Relaxed structures from a DFT study of randomly placed interstitial C atoms in W (Im-3m); 6.0 per 100 lattice sites

They can include metastable forms, forms that only their symmetry keeps from distorting, and reference structures, such as a clean host or a free molecule. Many lattices were held, and may come from another functional. Learned potentials proposed many of the starting structures, and made any amorphous part.

A periodic cell (12 C and 200 W atoms), relaxed in PBEsol with the lattice free:
212
Lattice="-3.1958 -6.3212 -12.7047 3.1932 -12.6206 6.3421 -14.3872 -1.5781 4.7648" pbc="T T T"
W -3.219 -6.338 -12.584
W -4.856 -7.952 -11.103
W -6.386 -9.5 -9.517
W -3.19 -9.539 -9.481
W -3.56 -6.358 -9.486
W -6.504 -6.308 -9.522
W -8.019 -11.07 -8.01
W -11.181 -8.27 -8.002
W -7.997 -7.918 -7.972
C -11.173 -6.325 -7.989
W -1.575 -14.281 -7.858
W -4.792 -11.119 -7.869
W -14.349 -7.93 -7.928
W -4.865 -7.913 -7.896
W -1.609 -7.852 -7.927
W -4.813 -4.704 -7.904
W -1.577 -10.937 -7.498
W -9.553 -9.533 -6.453
W -9.626 -6.306 -6.452
W -6.442 -15.827 -6.391
C -4.799 -12.763 -6.421
W -12.847 -12.7 -6.378
W -9.707 -12.673 -6.424
W -6.769 -12.692 -6.401
W -12.783 -9.583 -6.383
W -12.714 -6.295 -6.44
W -3.189 -6.267 -6.363
W -6.453 -6.221 -6.386
W -3.193 -15.822 -6.302
W -15.988 -9.47 -6.305
W -6.375 -9.477 -6.319
W -2.838 -12.728 -6.218
W -3.266 -9.402 -6.239
W -11.134 -7.876 -4.865
W -8.021 -17.369 -4.807
W -4.827 -17.376 -4.787
W -4.837 -14.282 -4.823
W -11.242 -14.215 -4.769
W -8.099 -14.245 -4.796
W -4.816 -11.445 -4.799
W -11.237 -11.1 -4.829
W -8.04 -11.079 -4.834
W -14.024 -7.912 -4.787
W -7.969 -7.811 -4.836
W -4.825 -7.514 -4.761
W -8.023 -4.692 -4.784
W -1.558 -4.716 -4.773
W -4.772 -4.631 -4.761
W -1.656 -17.364 -4.74
W -1.509 -14.27 -4.674
C -16.02 -12.607 -4.701
W -14.419 -11.098 -4.733
C -4.832 -9.487 -4.728
C -15.982 -7.94 -4.749
W -1.606 -7.843 -4.735
W -1.557 -11.03 -4.602
W -14.479 -14.126 -4.383
W -9.589 -9.457 -3.583
W -6.444 -15.768 -3.265
W -9.591 -6.292 -3.251
W -6.456 -18.953 -3.195
W -9.555 -18.949 -3.173
W -9.661 -15.753 -3.235
W 0.034 -15.844 -3.167
W -9.658 -12.617 -3.23
W -6.542 -12.631 -3.213
W 0.075 -12.617 -3.17
W -12.752 -9.496 -3.191
W -3.286 -9.483 -3.194
W -6.391 -9.439 -3.248
W -0.006 -9.448 -3.171
W -15.927 -6.382 -3.222
W -12.724 -6.303 -3.189
W -3.178 -6.273 -3.151
W -6.434 -6.225 -3.161
W -6.39 -3.093 -3.233
W -12.78 -15.798 -3.131
W -3.234 -15.739 -3.103
W -3.159 -12.686 -3.076
W -12.777 -12.593 -3.117
W -3.142 -3.163 -3.138
W -4.923 -11.092 -1.658
W -11.172 -17.345 -1.588
W -4.845 -17.319 -1.628
W -8.034 -17 -1.646
W -11.206 -14.173 -1.597
W -5.185 -14.174 -1.618
W -1.219 -14.187 -1.556
W -8.138 -14.105 -1.61
W -11.158 -10.991 -1.6
W -8.085 -10.968 -1.623
C -9.607 -9.427 -1.642
W -14.341 -7.882 -1.598
W -11.149 -7.9 -1.642
W -8.064 -7.897 -1.635
W -1.606 -7.938 -1.555
W -4.844 -7.836 -1.626
W -14.354 -4.742 -1.613
W -11.182 -4.729 -1.611
W -8.001 -4.721 -1.61
W -4.8 -4.706 -1.596
W -1.592 -4.744 -1.586
W -14.348 -17.403 -1.523
W -14.28 -14.238 -1.461
C -3.204 -14.206 -1.548
W -14.342 -10.983 -1.501
W -1.562 -11 -1.518
W -1.614 -1.609 -1.515
W -3.531 -9.567 -0.097
W -9.64 -6.261 -0.053
W 0.001 -6.344 -0.052
W -12.754 -19.02 0.041
W -12.751 -15.829 0.018
W -6.467 -15.755 -0.001
W 0.096 -15.811 0.003
W -9.632 -15.739 -0.003
W -3.216 -15.698 0.014
W -3.202 -12.674 -0.011
W -12.774 -12.608 0.008
W -9.627 -12.601 0.001
W 0.148 -12.574 -0.006
W -6.498 -12.549 -0.016
C -1.57 -9.463 0.024
W 0.398 -9.469 0.037
W -12.801 -9.435 0.002
W -6.474 -9.406 0.001
W -12.803 -6.275 -0.049
W -6.408 -6.341 0.008
W -3.164 -6.297 -0.029
W -6.395 -3.17 -0.046
W -3.207 -3.179 0.012
W -0.013 -3.163 0.023
W -9.601 -3.142 -0.03
W -9.674 -9.508 0.301
W -11.191 -14.215 1.512
C -6.38 -7.901 1.543
W -11.304 -7.826 1.5
W -11.221 -4.708 1.544
W -8.009 -4.729 1.534
W -11.137 -17.395 1.556
W -7.985 -17.34 1.555
W -8.073 -14.176 1.569
W -5.147 -14.17 1.59
C -3.168 -14.172 1.558
W 1.752 -14.153 1.601
W -1.19 -14.138 1.594
W -11.231 -11.076 1.602
W -8.003 -11.052 1.608
W -4.832 -11.068 1.599
W -1.525 -11 1.56
W -14.416 -7.869 1.566
W -4.43 -7.876 1.606
W -1.481 -7.94 1.577
W -8.332 -7.819 1.602
W -1.571 -4.772 1.59
W -14.385 -4.715 1.615
W -4.756 -4.748 1.553
W -7.998 -1.606 1.551
W -4.817 -1.595 1.569
W -12.688 -15.851 3.123
W -9.541 -15.808 3.127
W -3.175 -12.652 3.11
W -12.752 -12.627 3.116
W -9.553 -12.611 3.15
W -12.795 -9.465 3.099
W -6.408 -9.44 3.109
W -6.386 -6.35 3.093
W -12.839 -6.272 3.074
W -9.629 -6.247 3.134
W -9.615 -3.187 3.104
W -6.36 -3.215 3.082
W -6.427 -15.785 3.184
W -6.429 -12.586 3.213
W -9.582 -9.53 3.215
W -3.155 -9.53 3.182
W 0.058 -9.473 3.206
W -3.139 -6.309 3.19
W 0.064 -6.289 3.206
W -12.763 -3.171 3.24
W 0.069 -12.592 3.253
W -11.141 -14.207 4.422
W -11.183 -7.911 4.381
W -7.993 -14.2 4.749
W -4.822 -14.193 4.746
W -11.101 -11.065 4.75
W -8.021 -7.92 4.724
W -4.828 -7.947 4.708
W -7.997 -4.826 4.705
W -11.181 -4.729 4.715
W -1.586 -14.19 4.759
W -7.981 -11.057 4.785
W -4.803 -11.061 4.754
W -1.596 -11.047 4.766
W -1.57 -7.906 4.786
W 1.59 -11.029 4.865
W -12.716 -6.39 6.039
W -9.598 -15.737 6.348
W -3.214 -12.639 6.321
W -6.451 -9.484 6.31
C -11.12 -14.199 6.384
W -12.668 -12.659 6.435
W -9.607 -12.644 6.384
W -6.411 -12.625 6.357
W -0.032 -12.633 6.379
W -9.64 -9.454 6.382
W -12.696 -9.421 6.405
C -11.153 -7.916 6.356
W -7.999 -11.057 7.943
W -7.984 -14.196 7.958
W -11.157 -11.049 8.025
W -11.168 -14.189 8.342
W -9.53 -12.614 9.617

A periodic cell (12 C and 200 W atoms), relaxed in PBEsol with the lattice free:
212
Lattice="-0.0111 -6.3563 -12.7821 -12.6169 -6.3575 3.185 -6.3116 12.709 -6.3947" pbc="T T T"
W -7.91 4.734 -17.203
W -12.661 0.016 -15.976
W -12.648 3.165 -15.956
W -15.806 -0.032 -15.941
W -9.518 3.144 -15.917
W -6.324 3.124 -15.921
W -6.306 6.373 -15.936
W -17.381 -1.601 -14.353
W -14.243 -1.556 -14.384
C -6.291 -1.592 -14.399
W -4.34 -1.583 -14.386
W -11.133 -1.476 -14.408
W -8.241 -1.543 -14.423
W -17.366 1.572 -14.362
W -14.231 1.596 -14.353
W -11.094 1.615 -14.373
W -7.93 1.583 -14.372
W -4.746 1.561 -14.412
W -11.071 4.746 -14.36
W -4.798 4.801 -14.391
W -7.917 4.75 -14.293
W -12.548 -6.009 -12.878
W -6.314 -0.04 -12.875
W -15.821 -3.145 -12.796
W -9.467 -3.126 -12.766
W -6.284 -3.137 -12.835
W -12.631 -3.046 -12.781
W -15.805 0.022 -12.78
W -3.119 0.036 -12.789
W -12.659 0.062 -12.789
W -9.519 0.07 -12.788
W -15.801 3.183 -12.788
W -12.656 3.191 -12.778
W -9.512 3.177 -12.767
W -6.407 3.166 -12.768
W -9.499 6.272 -12.767
W -6.342 6.358 -12.775
W -6.311 -6.375 -12.694
W -3.139 -6.445 -12.73
W -3.096 -3.237 -12.748
W -7.901 -1.572 -11.31
W -11.059 -7.976 -11.196
W -14.075 -7.939 -11.197
W -7.866 -4.785 -11.232
W -4.72 -4.808 -11.191
W -14.194 -4.71 -11.194
W -10.982 -4.745 -11.207
W -14.23 -1.572 -11.242
W -4.69 -1.628 -11.234
W -11.031 -1.5 -11.248
W -17.37 1.613 -11.194
W -14.223 1.617 -11.19
W -11.07 1.649 -11.191
W -7.907 1.62 -11.214
W -4.778 1.56 -11.211
W -14.226 4.76 -11.211
W -11.071 4.769 -11.167
W -7.913 4.767 -11.152
W -4.794 4.845 -11.181
W -7.9 7.894 -11.174
W -7.905 -7.963 -11.138
W -4.746 -7.971 -11.127
W -1.572 -4.8 -11.125
W -6.323 -0.032 -9.787
C -14.206 -3.188 -9.745
W -9.406 -3.213 -9.674
W -6.268 -3.219 -9.699
W -3.121 -0.056 -9.717
W -9.483 0.069 -9.657
W -12.615 -9.597 -9.558
W -9.481 -9.555 -9.553
W -9.458 -6.38 -9.616
W -6.327 -6.384 -9.592
W -12.574 -6.343 -9.618
W -16.159 -3.159 -9.601
W -3.134 -3.226 -9.613
W -12.25 -3.139 -9.625
W -15.825 0.059 -9.636
W -12.597 0.072 -9.631
W -15.79 3.202 -9.609
W -12.635 3.208 -9.588
W -9.468 3.205 -9.591
W -6.278 3.207 -9.569
W -9.503 6.332 -9.572
W -12.683 6.362 -9.567
W -6.338 6.396 -9.594
W -6.306 9.474 -9.642
W -3.193 -6.366 -9.534
W -14.197 -1.594 -8.375
W -7.901 -1.612 -8.418
W -14.169 -4.693 -8.161
W -7.892 -4.788 -8.114
W -4.744 1.262 -8.145
W -7.907 1.618 -8.065
W -14.155 -7.965 -8.038
W -11.042 -7.97 -8.023
W -7.906 -7.961 -7.999
W -10.996 -4.781 -8.017
W -4.783 -4.825 -8.039
W -1.57 -4.809 -7.993
W -4.68 -1.681 -8.041
W -1.62 -1.619 -8.008
W -10.992 -1.512 -8.032
W -17.352 1.603 -8.015
W -14.188 1.608 -8.032
W -11.035 1.616 -7.995
C -4.684 3.211 -7.994
W -17.376 4.725 -8.037
W -14.209 4.74 -7.974
W -11.046 4.758 -7.983
W -7.887 4.798 -7.979
W -7.915 7.936 -7.999
W -4.724 5.163 -7.941
W -11.052 7.905 -7.94
W -6.44 -0.104 -6.744
W -12.589 -6.39 -6.482
W -9.494 -6.389 -6.455
W -6.362 -3.167 -6.488
W -12.61 -3.07 -6.46
W -9.463 -3.104 -6.451
W -12.621 -9.539 -6.399
W -6.325 -6.395 -6.437
W -3.205 -3.548 -6.397
W -0.029 -3.188 -6.405
W -15.787 -3.054 -6.408
C -7.93 -1.614 -6.429
C -3.24 -1.597 -6.429
C -14.196 -1.529 -6.409
W -15.701 0.032 -6.43
W -12.621 0.003 -6.391
W -9.449 -0.017 -6.401
W -3.092 0.344 -6.417
W -15.771 3.15 -6.406
W -12.611 3.162 -6.404
W -9.433 3.17 -6.421
W -6.258 3.199 -6.437
W -3.17 3.195 -6.431
W -9.466 6.36 -6.394
W -9.435 9.534 -6.364
W -6.359 9.546 -6.37
C -7.902 11.079 -6.38
W -6.354 12.611 -6.353
W -15.791 6.269 -6.339
W -12.599 6.307 -6.341
W -6.339 6.414 -6.335
W -14.166 -4.791 -5.243
W -7.913 -4.789 -5.15
W -11.037 -4.777 -4.881
W -1.671 -1.63 -4.909
W -11.071 -7.945 -4.811
W -4.813 -4.812 -4.793
W -4.76 -1.566 -4.839
C -6.272 0.006 -4.77
W -14.18 1.623 -4.787
W -11.005 1.607 -4.824
W -7.829 1.558 -4.798
W -4.811 1.557 -4.757
W -17.36 1.67 -4.795
W -17.359 4.723 -4.803
W -14.216 4.75 -4.788
W -11.042 4.77 -4.823
W -7.876 4.762 -4.823
W -4.692 4.778 -4.779
W -11.049 7.938 -4.775
W -7.901 7.933 -4.757
W -4.749 7.966 -4.779
W -11.01 -1.588 -4.743
W -14.199 7.915 -4.688
W -7.802 -1.505 -4.458
W -1.615 1.489 -4.475
W -14.14 -1.492 -4.438
C -14.143 -4.664 -3.262
W -9.455 3.206 -3.296
W -12.638 -6.329 -3.232
W -9.452 -6.339 -3.218
C -7.895 -4.805 -3.186
W -12.616 -3.263 -3.234
W -9.428 -3.266 -3.185
W -3.23 -3.264 -3.235
W -3.124 3.141 -3.191
W -15.804 3.202 -3.194
W -12.651 3.255 -3.241
W -6.303 6.304 -3.177
W -9.518 6.391 -3.245
W -6.353 -3.275 -3.124
W -9.499 0.01 -3.111
W -3.231 -0.043 -3.139
W -15.741 0.092 -3.128
W -12.527 0.087 -3.134
W -6.286 3.225 -3.142
W -6.313 0.011 -2.785
W -1.607 -1.666 -1.946
W -11.003 -4.901 -1.574
W -4.729 -1.655 -1.554
C -10.994 0.018 -1.58
W -14.206 1.699 -1.621
W -7.917 1.654 -1.564
W -11.02 1.997 -1.642
W -11.101 -1.955 -1.506
W -14.122 -1.608 -1.476
W -1.587 1.499 -1.479
W -4.681 1.595 -1.524
W -7.918 -1.653 -1.443
W -7.891 -4.819 -1.219
W -12.584 -6.491 -0.019
C -12.589 -1.614 0.041
W -9.475 0 -0.02
W -15.702 0.055 -0.043
W -12.588 -3.585 0.121
W -9.461 -3.252 0.119
W -6.276 -3.183 0.082
W -11.012 -4.872 1.694

A periodic cell (12 C and 200 W atoms), relaxed in PBEsol with the lattice free:
212
Lattice="0.0015 12.7365 6.3703 -0.0041 6.3704 -12.7449 -15.8143 0.0005 -0.0049" pbc="T T T"
W -12.583 6.407 -12.653
W -0.006 6.407 -12.671
W -3.185 6.346 -12.618
W -4.756 7.931 -11.091
W -1.577 7.946 -11.095
W -14.223 7.958 -11.111
W -11.067 7.97 -11.119
W -7.933 7.98 -11.095
W -12.663 9.538 -9.564
W -9.528 9.599 -9.564
W -6.295 9.594 -9.561
W -0.007 9.555 -9.56
W -9.503 12.654 -9.567
W -12.636 6.339 -9.486
W -9.424 6.446 -9.473
W -3.184 6.38 -9.496
W -0.051 6.412 -9.514
W -3.157 9.545 -9.541
W -6.329 6.408 -9.441
W -14.227 14.296 -8.056
W -1.615 14.3 -8.085
W -14.263 7.955 -7.962
W -14.263 11.123 -8.03
W -1.589 11.137 -8.016
W -11.116 11.151 -7.99
W -7.88 11.228 -7.978
W -4.709 11.163 -8.008
W -11.121 14.285 -7.983
W -7.866 14.292 -8.008
W -4.724 14.336 -8.045
W -7.848 4.424 -7.895
C -12.629 4.797 -7.924
W -10.696 4.767 -7.943
W -4.744 4.805 -7.904
W -1.683 4.818 -7.882
C -7.872 6.39 -7.89
W -11.063 8.016 -7.942
W -4.736 8 -7.925
W -1.619 7.97 -7.942
W -7.907 8.349 -7.92
W -14.574 4.862 -7.829
W -0.029 15.882 -6.758
W -12.745 12.729 -6.468
W -0.022 12.734 -6.536
W -6.228 12.777 -6.469
W -3.136 12.762 -6.466
W -12.672 3.242 -6.38
W -12.624 6.358 -6.38
W -12.702 9.502 -6.422
W -0.028 9.538 -6.41
W -6.23 9.592 -6.351
W -3.156 9.557 -6.376
W -3.182 15.945 -6.433
W -12.633 15.954 -6.396
W -6.331 15.984 -6.435
C -7.93 17.463 -6.384
W -6.27 3.151 -6.303
W -3.149 3.201 -6.337
W -9.413 6.441 -6.343
W -6.337 6.381 -6.347
W -3.2 6.376 -6.307
W -0.082 6.414 -6.282
W -9.537 9.673 -6.304
W -9.504 12.752 -6.338
W -9.459 15.879 -6.329
W -9.462 19.046 -6.334
W -6.393 19.037 -6.309
W -0.041 3.172 -6.208
W -14.312 11.092 -4.885
W -1.591 11.13 -4.875
W -1.55 14.425 -4.89
W -11.049 4.802 -4.765
W -7.898 4.761 -4.751
W -14.258 7.949 -4.787
W -11.088 7.978 -4.779
W -7.87 8.016 -4.752
W -1.615 7.962 -4.751
W -11.462 11.159 -4.795
C -9.494 11.203 -4.777
W -7.527 11.192 -4.787
W -4.634 11.211 -4.817
W -11.478 14.328 -4.776
C -9.512 14.292 -4.822
W -7.542 14.343 -4.831
W -4.622 14.386 -4.845
W -14.329 14.452 -4.841
C -0.003 15.998 -4.81
W -1.557 17.507 -4.762
W -4.743 4.712 -4.738
W -14.254 4.791 -4.739
W -1.602 4.758 -4.718
W -4.731 7.952 -4.747
W -14.272 17.511 -4.694
W -11.063 17.517 -4.741
W -4.722 17.525 -4.75
W -7.892 17.514 -4.424
W -15.811 12.735 -3.593
W -9.517 12.736 -3.259
W -3.083 12.831 -3.348
W -6.38 3.107 -3.204
W -3.108 3.099 -3.159
W -12.655 3.208 -3.175
W -9.513 3.262 -3.175
W -6.315 6.32 -3.172
W -3.188 6.304 -3.151
W -12.652 6.366 -3.204
W -9.47 6.405 -3.202
W -0.027 6.351 -3.165
W -12.704 9.516 -3.188
W -0.029 9.525 -3.232
W -9.477 9.63 -3.229
W -3.17 9.604 -3.184
W -12.749 12.741 -3.166
W -6.278 12.855 -3.222
W -9.525 15.779 -3.238
W -6.216 15.924 -3.17
W -3.129 15.968 -3.183
W -15.797 3.165 -3.121
W -6.273 9.567 -3.145
W -12.691 15.986 -3.086
W -0.038 15.956 -2.85
W -14.301 11.165 -1.687
W -1.506 11.192 -1.671
W -4.745 11.684 -1.665
W -11.094 1.634 -1.555
W -7.93 1.586 -1.561
W -7.921 4.721 -1.588
W -1.572 4.716 -1.566
W -14.233 4.775 -1.588
W -11.074 4.785 -1.6
C -4.755 6.05 -1.618
W -14.255 7.939 -1.631
W -11.054 7.948 -1.636
W -4.734 7.935 -1.58
W -1.599 7.946 -1.611
W -7.898 7.954 -1.62
C -4.717 9.821 -1.603
W -11.101 11.144 -1.623
W -7.916 11.182 -1.611
C -15.79 12.737 -1.628
W -11.104 14.318 -1.584
W -7.902 14.281 -1.591
W -1.518 14.333 -1.611
W -4.69 14.476 -1.606
W -4.806 1.467 -1.494
W -14.206 1.606 -1.538
W -1.531 1.585 -1.499
W -4.753 4.191 -1.54
W -14.279 14.285 -1.548
W -3.062 12.845 -0.291
W -12.618 9.493 -0.095
W -9.476 9.52 -0.071
W -0.045 9.519 -0.063
W -3.171 9.604 -0.067
W -9.515 12.75 -0.051
W -15.788 3.177 0.032
W -12.649 3.19 0.015
W -9.505 3.164 0.018
W -12.661 6.348 -0.047
W -9.48 6.333 -0.035
W -6.304 6.291 -0.042
W -3.181 6.3 -0.032
W -0.018 6.355 -0.027
W -6.29 9.61 -0.049
W -12.629 12.769 -0.018
W -6.368 12.795 0.021
W -6.399 3.08 0.093
W -3.11 3.089 0.102
W -9.486 15.869 0.063
W -0.016 12.777 0.336
W -14.17 11.082 1.217
W -14.234 7.937 1.518
W -11.098 7.893 1.519
W -7.878 7.906 1.507
W -4.734 7.949 1.537
W -1.593 7.962 1.54
W -11.049 11.125 1.535
W -7.957 11.137 1.516
W -4.735 4.724 1.587
W -14.231 4.764 1.569
W -11.082 4.767 1.571
W -7.916 4.768 1.591
W -1.571 4.759 1.587
W -4.733 11.209 1.594
W -1.662 11.16 1.611
C -3.185 12.724 1.648
W -7.907 14.333 1.579
W -4.7 14.278 1.617
W -14.208 14.371 1.642
W -11.116 14.374 1.575
W -1.622 14.292 1.702
C -9.578 11.119 3.031
W -12.665 6.347 3.121
W -6.303 6.358 3.12
W -3.157 6.359 3.111
W -0.002 6.37 3.104
W -9.518 9.157 3.133
W -12.683 9.544 3.129
W -6.308 9.512 3.091
W -3.167 9.542 3.143
W -15.763 9.598 3.07
C -14.211 11.138 3.164
W -12.676 12.733 3.196
W -6.337 12.739 3.188
W -9.543 13.082 3.167
W -15.731 12.693 3.283
W -3.154 12.726 3.59
W -7.997 11.108 4.397
W -11.029 11.14 4.73
W -4.79 11.101 4.765
W -1.577 11.139 4.794
W -14.149 11.228 5.114
